Relaxed structures: Zn0.375Cd0.625Se/Zn0.6875Cd0.1875Mg0.125Se on InP(001)

Each layer is strained to the substrate's lattice, and an alloy is one quasirandom cell.

Bulk Zn0.6875Cd0.1875Mg0.125Se, strained in its (001) plane (3 Cd, 2 Mg, 16 Se and 11 Zn atoms), relaxed in r2SCAN+rVV10:
32
Lattice="8.3226 0 0 0 8.3226 0 0 0 11.2259" pbc="T T T"
Zn 4.191 4.199 0.724
Cd 8.303 4.205 0.71
Zn 4.187 8.294 0.714
Zn 8.295 8.29 0.712
Se 2.081 8.268 2.01
Se 6.237 8.306 2.085
Se 2.189 4.221 2.155
Se 6.142 4.164 2.222
Mg 2.09 2.03 3.5
Zn 6.208 2.024 3.489
Zn 2.111 6.297 3.474
Zn 6.216 6.285 3.484
Se 8.315 6.345 4.782
Se 4.216 2.012 4.932
Se 8.247 1.974 4.868
Se 4.173 6.311 4.855
Mg 4.215 4.184 6.308
Cd 8.287 4.192 6.306
Zn 4.193 8.294 6.291
Zn 8.281 8.29 6.292
Se 2.085 8.22 7.588
Se 6.225 8.306 7.708
Se 2.14 4.28 7.772
Se 6.199 4.154 7.901
Cd 2.113 2.031 9.133
Zn 6.214 2.016 9.15
Zn 2.11 6.307 9.138
Zn 6.215 6.286 9.145
Se 8.322 6.363 10.43
Se 8.22 1.969 10.544
Se 4.169 6.259 10.541
Se 4.266 2.076 10.651

A superlattice of the two layers (19 Cd, 3 Mg, 48 Se and 26 Zn atoms), relaxed in r2SCAN:
96
Lattice="8.3226 0 0 0 8.3226 0 0 0 34.8734" pbc="T T T"
Zn 8.296 0.04 0.757
Cd 4.168 4.125 0.809
Cd 8.306 4.128 0.778
Cd 4.162 0.032 0.865
Se 1.926 0.124 2.262
Se 6.375 0.107 2.288
Se 2.067 4.043 2.395
Se 6.246 4.05 2.417
Zn 2.028 2.044 3.813
Zn 6.281 2.042 3.818
Cd 2.021 6.286 3.772
Cd 6.288 6.281 3.805
Se 4.153 1.949 5.117
Se 8.318 2.075 5.256
Se 4.146 6.34 5.307
Se 0.004 6.235 5.444
Zn 4.152 0.031 6.666
Zn 8.318 0.035 6.684
Cd 4.156 4.091 6.686
Zn 8.321 4.113 6.694
Se 2.075 0.014 8.017
Se 6.235 0.013 8.014
Se 6.36 4.157 8.148
Se 1.957 4.157 8.152
Cd 2.021 2.035 9.694
Cd 6.302 2.035 9.693
Cd 2.024 6.296 9.706
Cd 6.298 6.296 9.705
Se 4.161 2.091 11.196
Se 4.161 6.232 11.255
Se 0.002 1.955 11.375
Se 0 6.375 11.432
Cd 4.162 0.031 12.813
Cd 4.159 4.128 12.846
Zn 0.008 0.038 12.901
Cd 0.006 4.137 12.854
Se 2.011 0.115 14.34
Se 6.321 0.122 14.329
Se 6.238 4.042 14.456
Se 2.089 4.052 14.469
Cd 6.234 6.282 15.825
Zn 2.101 2.045 15.88
Zn 6.228 2.044 15.88
Cd 2.102 6.285 15.86
Se 0.003 1.968 17.212
Se 4.166 2.072 17.289
Se 8.314 6.341 17.404
Se 4.184 6.233 17.466
Zn 4.177 0.033 18.711
Zn 8.31 0.041 18.741
Zn 4.184 4.125 18.75
Cd 0.001 4.101 18.766
Se 2.092 8.315 20.049
Se 6.232 0.043 20.093
Se 6.139 4.126 20.245
Se 2.204 4.198 20.212
Zn 2.113 6.316 21.477
Zn 6.215 6.299 21.461
Mg 2.111 2.036 21.57
Zn 6.21 2.025 21.565
Se 8.309 6.351 22.786
Se 8.26 1.978 22.919
Se 4.181 6.321 22.861
Se 4.222 2.021 23.002
Mg 4.209 4.21 24.333
Cd 8.283 4.208 24.338
Zn 4.195 8.286 24.33
Zn 8.282 8.284 24.323
Se 2.087 8.215 25.622
Se 6.226 8.298 25.742
Se 2.141 4.278 25.803
Se 6.19 4.15 25.93
Cd 2.121 2.028 27.174
Zn 6.211 2.006 27.186
Zn 2.114 6.305 27.169
Zn 6.213 6.278 27.177
Se 8.322 6.369 28.45
Se 8.219 1.956 28.581
Se 4.17 6.261 28.579
Se 4.271 2.072 28.709
Cd 8.296 4.21 29.943
Zn 4.195 4.21 30.001
Zn 4.19 8.283 30
Zn 8.291 8.275 29.981
Se 2.071 8.243 31.29
Se 2.169 4.239 31.4
Se 6.248 8.281 31.381
Se 6.163 4.196 31.487
Mg 2.072 2.046 32.71
Zn 6.24 2.046 32.725
Zn 2.073 6.278 32.776
Zn 6.246 6.275 32.829
Se 8.262 1.978 34.121
Se 4.209 2.056 34.072
Se 4.146 6.262 34.138
Se 0.009 6.344 34.187
